Relaxed structures: Fm-3m ErAs(100) on Fd-3m ZrMo2(100)

9 cells of ErAs(100) on 5 of ZrMo2(100), with [01-1] along [01-3]; the film is strained by −1.5% and −1.5% in the plane and +0.6% along its normal. The learned potential PET-MAD placed the film on the substrate, for up to three pairs of terminations. DFT then relaxed up to 6 Å on each side of the interface, with the rest of the substrate held and the rest of the film rigid, and the same atoms of each slab alone.

The interface (45 As, 45 Er, 70 Mo and 35 Zr atoms), relaxed in r2SCAN+rVV10:
195
Lattice="5.3648 10.7296 0 -10.7296 5.3648 0 0 0 40.32" pbc="T T F"
Zr -5.321 2.687 7.201
Zr 0.044 2.687 7.201
Zr -5.321 8.051 7.201
Zr 0.044 8.051 7.201
Zr -5.32 13.416 7.201
Mo -8.028 4.118 7.969
Mo -2.663 4.118 7.969
Mo -8.04 6.612 7.968
Mo -2.675 6.612 7.968
Mo 2.69 6.612 7.968
Mo -8.028 9.483 7.969
Mo -2.663 9.483 7.969
Mo 2.701 9.483 7.969
Mo -2.675 11.977 7.968
Mo 2.69 11.977 7.968
Zr -10.716 5.365 8.853
Zr -5.351 5.365 8.853
Zr 0.014 5.365 8.853
Zr -5.351 10.729 8.853
Zr 0.014 10.729 8.853
Mo -4.015 2.682 9.785
Mo -1.334 2.682 9.773
Mo -9.38 8.047 9.785
Mo -6.698 8.047 9.773
Mo -4.015 8.047 9.785
Mo -1.334 8.047 9.773
Mo 1.35 8.047 9.785
Mo -6.698 13.412 9.773
Mo -4.015 13.412 9.785
Mo -1.334 13.412 9.773
Zr -8.042 5.365 10.713
Zr -2.677 5.365 10.713
Zr -8.042 10.73 10.713
Zr -2.677 10.73 10.713
Zr 2.688 10.73 10.713
Mo 0.001 1.332 11.644
Mo -5.364 4.025 11.642
Mo 0.001 4.025 11.642
Mo -5.364 6.697 11.644
Mo 0.001 6.697 11.644
Mo -5.364 9.39 11.642
Mo 0.001 9.39 11.642
Mo -5.364 12.062 11.644
Mo 0.001 12.062 11.644
Mo -5.364 14.755 11.642
Zr -2.682 2.682 12.593
Zr -8.047 8.047 12.593
Zr -2.682 8.047 12.593
Zr 2.682 8.047 12.593
Zr -2.682 13.412 12.593
Mo -9.388 5.365 13.541
Mo -6.706 5.365 13.541
Mo -4.024 5.365 13.541
Mo -1.341 5.365 13.541
Mo 1.341 5.365 13.541
Mo -6.706 10.73 13.541
Mo -4.024 10.73 13.541
Mo -1.341 10.73 13.541
Mo 1.341 10.73 13.541
Mo 4.024 10.73 13.541
Zr -5.355 2.68 14.502
Zr -0.026 2.663 14.486
Zr -5.355 8.035 14.455
Zr -0.001 8.066 14.47
Zr -5.36 13.417 14.473
Mo -8.065 6.657 15.429
Mo -2.657 6.708 15.446
Mo 2.692 6.732 15.385
Mo -8.089 9.361 15.354
Mo -2.683 9.389 15.444
Mo 2.685 9.432 15.448
Mo -2.691 1.355 15.494
Mo -2.68 4.031 15.453
Mo -2.681 12.053 15.461
Mo -2.66 14.726 15.454
Zr -0.017 5.369 16.312
Zr -5.374 10.706 16.293
Zr -5.326 5.377 16.353
Zr -0.021 10.745 16.4
Zr -5.365 16.064 16.366
Mo -6.762 8.015 17.194
Mo -9.41 8.001 17.339
Mo -4.038 8.015 17.325
Mo 4.003 8.01 17.31
Mo 1.375 8.081 17.277
Mo -3.99 2.744 17.402
Mo -1.347 2.664 17.389
Mo -1.288 8.068 17.361
Mo -4.002 13.338 17.351
Mo -1.339 13.388 17.405
Zr 2.627 5.349 18.056
Zr -2.598 5.518 18.323
Zr -7.99 5.387 18.353
Zr -2.777 10.598 18.35
Zr 2.66 10.748 18.467
Mo -0.04 4.153 19.003
Mo -5.814 9.383 19.038
Mo -5.125 14.732 18.956
Mo -0.14 1.065 19.131
Mo -5.31 4.196 19.081
Mo 0.029 9.495 19.112
Mo -5.415 11.754 19.075
Mo 0.391 6.609 19.161
Mo -5.211 6.692 19.177
Mo -0.182 12.076 19.194
As -9.066 5.036 21.043
As -1.696 10.395 21.004
As 1.684 8.407 21.067
Er -2.763 13.081 21.08
As -1.74 1.277 21.261
Er -2.664 3.917 21.349
As -3.601 6.6 21.259
As -6.969 8.437 21.277
As -5.362 3.018 21.357
As -0.009 5.001 21.441
Er 2.734 5.757 21.426
Er 0.999 2.388 21.515
Er -1.046 7.652 21.512
Er 4.354 9.321 21.535
Er -4.333 9.396 21.52
As -5.349 12.089 21.538
Er -6.347 5.706 21.607
Er 1.017 11.082 21.64
As -2.676 12.957 24.133
As -2.677 3.981 24.217
As 2.694 5.786 24.245
Er -1.747 1.323 24.282
As 0.934 2.221 24.277
Er -5.367 3.089 24.295
Er -8.958 4.881 24.288
Er -0.001 4.904 24.306
As -6.276 5.766 24.331
Er -3.582 6.649 24.277
As -0.917 7.593 24.285
Er 1.763 8.44 24.3
Er -7.104 8.48 24.282
As -4.421 9.363 24.293
As 4.454 9.357 24.292
Er -1.776 10.297 24.308
As 0.918 11.143 24.342
Er -5.336 12.048 24.325
As -1.781 1.313 27.142
Er 0.902 2.207 27.142
As -5.357 3.101 27.142
Er -2.675 3.995 27.142
As -8.934 4.889 27.142
As 0.007 4.889 27.142
Er -6.252 5.783 27.142
Er 2.69 5.783 27.142
As -3.569 6.677 27.142
Er -0.887 7.572 27.142
As -7.146 8.466 27.142
As 1.796 8.466 27.142
Er -4.463 9.36 27.142
Er 4.478 9.36 27.142
As -1.781 10.254 27.142
Er 0.902 11.148 27.142
As -5.357 12.042 27.142
Er -2.675 12.936 27.142
As 0.899 2.211 30.04
As -2.678 3.999 30.04
As -6.254 5.788 30.04
As 2.687 5.788 30.04
As -0.889 7.576 30.04
As -4.466 9.364 30.04
As 4.476 9.364 30.04
As 0.899 11.152 30.04
As -2.678 12.941 30.04
Er -1.781 1.316 30.07
Er -5.357 3.104 30.07
Er -8.934 4.893 30.07
Er 0.007 4.893 30.07
Er -3.569 6.681 30.07
Er -7.146 8.469 30.07
Er 1.796 8.469 30.07
Er -1.781 10.257 30.07
Er -5.357 12.046 30.07
Er 0.898 2.211 32.883
Er -2.678 4 32.883
Er -6.255 5.788 32.883
Er 2.686 5.788 32.883
Er -0.89 7.576 32.883
Er -4.467 9.364 32.883
Er 4.475 9.364 32.883
Er 0.898 11.153 32.883
Er -2.678 12.941 32.883
As -1.783 1.317 33.042
As -5.36 3.106 33.042
As -8.936 4.894 33.042
As 0.005 4.894 33.042
As -3.571 6.682 33.042
As -7.148 8.47 33.042
As 1.794 8.47 33.042
As -1.783 10.259 33.042
As -5.36 12.047 33.042

The strained slab of Fm-3m ErAs(100) alone (45 As and 45 Er atoms), relaxed in r2SCAN+rVV10:
90
Lattice="5.3648 10.7296 0 -10.7296 5.3648 0 0 0 25.6" pbc="T T F"
As -1.785 1.189 6.983
As -5.361 2.978 6.983
As -8.938 4.766 6.983
As 0.003 4.766 6.983
As -3.573 6.554 6.983
As -7.15 8.342 6.983
As 1.792 8.342 6.983
As -1.785 10.131 6.983
As -5.361 11.919 6.983
Er 0.897 2.084 7.154
Er -2.679 3.872 7.154
Er -6.256 5.66 7.154
Er 2.686 5.66 7.154
Er -0.891 7.448 7.154
Er -4.467 9.237 7.154
Er 4.474 9.237 7.154
Er 0.898 11.025 7.154
Er -2.679 12.813 7.154
Er -1.785 1.189 9.912
As 0.898 2.083 9.944
Er -5.361 2.978 9.912
As -2.679 3.872 9.944
Er -8.938 4.766 9.912
Er 0.004 4.766 9.912
As -6.255 5.66 9.944
As 2.686 5.66 9.944
Er -3.573 6.554 9.912
As -0.891 7.448 9.944
Er -7.149 8.342 9.912
Er 1.792 8.342 9.912
As -4.467 9.237 9.944
As 4.474 9.237 9.944
Er -1.785 10.131 9.912
As 0.898 11.025 9.944
Er -5.361 11.919 9.912
As -2.679 12.813 9.944
As -1.784 1.189 12.801
Er 0.898 2.083 12.801
As -5.361 2.977 12.801
Er -2.678 3.872 12.801
As -8.937 4.766 12.801
As 0.004 4.766 12.801
Er -6.255 5.66 12.801
Er 2.686 5.66 12.801
As -3.572 6.554 12.801
Er -0.89 7.448 12.801
As -7.149 8.342 12.801
As 1.792 8.342 12.801
Er -4.467 9.236 12.801
Er 4.475 9.236 12.801
As -1.784 10.13 12.801
Er 0.898 11.025 12.801
As -5.361 11.919 12.801
Er -2.678 12.813 12.801
Er -1.784 1.193 15.729
As 0.896 2.087 15.698
Er -5.361 2.981 15.729
As -2.681 3.876 15.698
Er -8.937 4.769 15.729
Er 0.004 4.769 15.729
As -6.258 5.664 15.698
As 2.684 5.664 15.698
Er -3.573 6.557 15.729
As -0.893 7.452 15.698
Er -7.149 8.346 15.729
Er 1.792 8.346 15.729
As -4.469 9.24 15.698
As 4.472 9.24 15.698
Er -1.784 10.134 15.729
As 0.896 11.029 15.698
Er -5.361 11.922 15.729
As -2.681 12.817 15.698
Er 0.895 2.088 18.542
Er -2.682 3.876 18.542
Er -6.258 5.664 18.542
Er 2.683 5.664 18.542
Er -0.894 7.453 18.542
Er -4.47 9.241 18.542
Er 4.471 9.241 18.542
Er 0.895 11.029 18.542
Er -2.682 12.817 18.542
As -1.786 1.194 18.701
As -5.363 2.982 18.701
As -8.94 4.77 18.701
As 0.002 4.77 18.701
As -3.575 6.559 18.701
As -7.151 8.347 18.701
As 1.79 8.347 18.701
As -1.786 10.135 18.701
As -5.363 11.923 18.701

The interface (45 As, 45 Er, 70 Mo and 35 Zr atoms), relaxed in r2SCAN+rVV10:
195
Lattice="5.3648 10.7296 0 -10.7296 5.3648 0 0 0 40.32" pbc="T T F"
Mo -8.04 4.184 7.274
Mo -2.675 4.184 7.274
Mo -8.046 6.521 7.272
Mo -2.682 6.521 7.272
Mo 2.683 6.521 7.272
Mo -8.04 9.549 7.274
Mo -2.675 9.549 7.274
Mo 2.69 9.549 7.274
Mo -2.682 11.886 7.272
Mo 2.683 11.886 7.272
Zr -10.724 5.365 8.092
Zr -5.359 5.365 8.092
Zr 0.006 5.365 8.092
Zr -5.359 10.73 8.092
Zr 0.006 10.73 8.092
Mo -4.015 2.686 8.965
Mo -1.332 2.683 8.966
Mo -6.697 8.048 8.966
Mo -1.332 8.048 8.966
Mo -9.379 8.051 8.965
Mo -4.015 8.051 8.965
Mo 1.35 8.051 8.965
Mo -6.697 13.412 8.966
Mo -4.015 13.415 8.965
Mo -1.332 13.412 8.966
Zr -8.041 5.366 9.966
Zr -2.676 5.366 9.966
Zr -8.041 10.731 9.966
Zr -2.676 10.731 9.966
Zr 2.689 10.731 9.966
Mo 0.004 1.341 10.848
Mo -5.361 6.706 10.848
Mo 0.004 6.706 10.848
Mo -5.361 12.071 10.848
Mo 0.004 12.071 10.848
Mo -5.36 4.02 10.854
Mo 0.004 4.02 10.854
Mo -5.36 9.385 10.854
Mo 0.004 9.385 10.854
Mo -5.36 14.75 10.854
Zr -2.68 2.683 11.811
Zr -8.045 8.047 11.811
Zr -2.68 8.047 11.811
Zr 2.685 8.047 11.811
Zr -2.68 13.412 11.811
Mo -9.388 5.365 12.76
Mo -6.706 5.365 12.76
Mo -4.024 5.365 12.76
Mo -1.341 5.365 12.76
Mo 1.341 5.365 12.76
Mo -6.706 10.73 12.76
Mo -4.024 10.73 12.76
Mo -1.341 10.73 12.76
Mo 1.341 10.73 12.76
Mo 4.024 10.73 12.76
Zr -5.365 2.682 13.709
Zr 0 2.682 13.709
Zr -5.365 8.047 13.709
Zr 0 8.047 13.709
Zr -5.365 13.412 13.709
Mo -2.715 4.025 14.634
Mo -8.051 6.686 14.644
Mo -2.696 6.711 14.629
Mo 2.666 6.722 14.617
Mo -8.038 9.371 14.613
Mo -2.679 9.381 14.637
Mo -2.672 12.053 14.629
Mo -2.69 14.75 14.648
Mo 2.682 9.408 14.66
Mo 2.688 12.063 14.657
Zr -5.389 5.381 15.632
Zr -0.02 5.376 15.552
Zr -5.374 10.718 15.592
Zr 0.017 10.705 15.636
Zr 5.363 10.729 15.661
Mo -4.077 2.695 16.522
Mo -1.362 2.68 16.533
Mo -9.403 8.009 16.48
Mo -1.313 8.004 16.507
Mo -4.083 8.079 16.529
Mo 4.039 8.081 16.492
Mo -4.027 13.398 16.526
Mo -1.31 13.394 16.496
Mo -6.686 8.048 16.55
Mo 1.32 8.055 16.571
Zr 2.655 5.361 17.305
Zr -2.774 5.458 17.406
Zr -2.647 10.643 17.407
Zr -8.043 5.322 17.488
Zr 2.686 10.762 17.544
Mo -0.13 4.167 18.142
Mo -5.308 11.868 18.218
Mo 0.016 11.97 18.425
Mo -5.449 4.173 18.51
Mo 0.049 6.612 18.527
Mo 0.005 1.224 18.602
Mo -5.49 6.731 18.605
Mo 0.122 9.29 18.624
Mo -5.263 14.873 18.593
Mo -5.458 9.425 18.657
Zr 3.042 7.938 19.017
Zr -8.293 8.139 19
Zr -2.663 8.073 19.025
Zr -2.574 13.207 19.039
Zr -2.797 2.848 19.064
As -7.652 10.687 20.164
As 1.128 10.876 20.601
As -6.143 5.407 20.924
As -0.812 7.311 20.999
As -4.248 8.963 21.124
Er 0.073 4.527 21.199
As -9.686 7.276 21.208
As -6.172 14.277 21.183
Er -8.864 4.653 21.305
Er -3.479 6.098 21.342
Er -1.583 10.128 21.309
Er -5.13 11.678 21.32
Er -1.565 0.831 21.374
Er -5.261 2.749 21.418
Er -6.848 8.085 21.529
Er 1.755 8.232 21.529
As -2.506 3.521 21.561
As -2.583 12.687 21.578
As 0.168 4.557 24.095
As -1.631 9.894 24.144
As -5.257 11.652 24.15
As -1.657 0.925 24.192
As -5.228 2.734 24.224
As -8.811 4.547 24.173
Er -6.124 5.406 24.225
As -3.446 6.309 24.163
Er -9.71 7.214 24.192
Er -0.782 7.208 24.19
As -7.012 8.109 24.231
As 1.913 8.096 24.221
Er -4.306 8.993 24.181
Er -6.111 14.352 24.186
Er -2.536 3.621 24.289
Er -7.913 10.783 24.325
Er 1.026 10.802 24.293
Er -2.553 12.587 24.303
Er -1.653 0.949 27.072
Er -5.229 2.737 27.072
As -2.547 3.631 27.072
Er -8.806 4.525 27.072
Er 0.135 4.525 27.072
As -6.124 5.419 27.072
Er -3.441 6.313 27.072
As -9.7 7.207 27.072
As -0.759 7.207 27.072
Er -7.018 8.102 27.072
Er 1.924 8.102 27.072
As -4.335 8.996 27.072
Er -1.653 9.89 27.072
As -7.912 10.784 27.072
As 1.029 10.784 27.072
Er -5.229 11.678 27.072
As -2.547 12.572 27.072
As -6.124 14.361 27.072
As -1.656 0.953 29.97
As -5.232 2.741 29.97
Er -2.547 3.634 30
As -8.809 4.529 29.97
As 0.133 4.529 29.97
Er -6.124 5.423 30
As -3.444 6.318 29.97
Er -9.7 7.211 30
Er -0.759 7.211 30
As -7.02 8.106 29.97
As 1.921 8.106 29.97
Er -4.335 8.999 30
As -1.656 9.894 29.97
Er -7.912 10.788 30
Er 1.029 10.788 30
As -5.232 11.682 29.97
Er -2.547 12.576 30
Er -6.124 14.364 30
Er -1.657 0.953 32.813
Er -5.233 2.741 32.813
Er -8.81 4.53 32.813
Er 0.132 4.53 32.813
Er -3.445 6.318 32.813
Er -7.021 8.106 32.813
Er 1.92 8.106 32.813
Er -1.657 9.894 32.813
Er -5.233 11.683 32.813
As -2.549 3.636 32.972
As -6.126 5.424 32.972
As -9.702 7.212 32.972
As -0.761 7.212 32.972
As -4.338 9 32.972
As -7.914 10.789 32.972
As 1.027 10.789 32.972
As -2.549 12.577 32.972
As -6.126 14.365 32.972
